Relaxed structures: P42/mnm GeO2(100) on Pn-3m Cu2O(110)

2 cells of GeO2(100) on 1 of Cu2O(110), with [010] along [001]; the film is strained by +4.3% and −3.6% in the plane and −0.2% along its normal. The learned potential PET-MAD placed the film on the substrate, for up to three pairs of terminations. DFT then relaxed up to 6 Å on each side of the interface, with the rest of the substrate held and the rest of the film rigid, and the same atoms of each slab alone.

The strained slab of P42/mnm GeO2(100) alone (16 Ge and 32 O atoms), relaxed in r2SCAN+rVV10:
48
Lattice="4.2398 0 0 0 5.996 0 0 0 30.72" pbc="T T F"
O 2.598 1.173 6.703
O 2.598 4.171 6.702
Ge 3.116 2.673 7.651
Ge 3.116 5.671 7.652
O 4.187 1.182 8.434
O 4.186 4.18 8.435
O 1.991 2.68 9.071
O 1.991 5.677 9.07
Ge 1.089 1.181 9.872
Ge 1.089 4.179 9.873
O 0.24 2.681 10.702
O 0.241 5.68 10.703
O 2.36 1.182 11.233
O 2.361 4.18 11.232
Ge 3.208 2.679 12.066
Ge 3.208 5.677 12.066
O 4.043 1.185 12.916
O 4.043 4.183 12.916
O 1.922 2.684 13.413
O 1.922 5.682 13.413
Ge 1.088 1.18 14.262
Ge 1.088 4.178 14.262
O 0.253 2.676 15.112
O 0.253 5.674 15.112
O 2.372 1.178 15.61
O 2.372 4.176 15.61
Ge 3.208 2.679 16.458
Ge 3.208 5.677 16.458
O 4.043 1.185 17.309
O 4.043 4.183 17.309
O 1.922 2.684 17.806
O 1.922 5.682 17.806
Ge 1.088 1.18 18.655
Ge 1.088 4.178 18.655
O 0.241 2.68 19.489
O 0.241 5.678 19.489
O 2.361 1.182 20.018
O 2.361 4.18 20.018
Ge 3.21 2.68 20.848
Ge 3.21 5.678 20.848
O 4.112 1.18 21.65
O 4.112 4.178 21.65
O 2.068 2.681 22.286
O 2.068 5.679 22.286
Ge 0.997 1.173 23.069
Ge 0.997 4.17 23.069
O 0.479 2.671 24.018
O 0.479 5.669 24.018
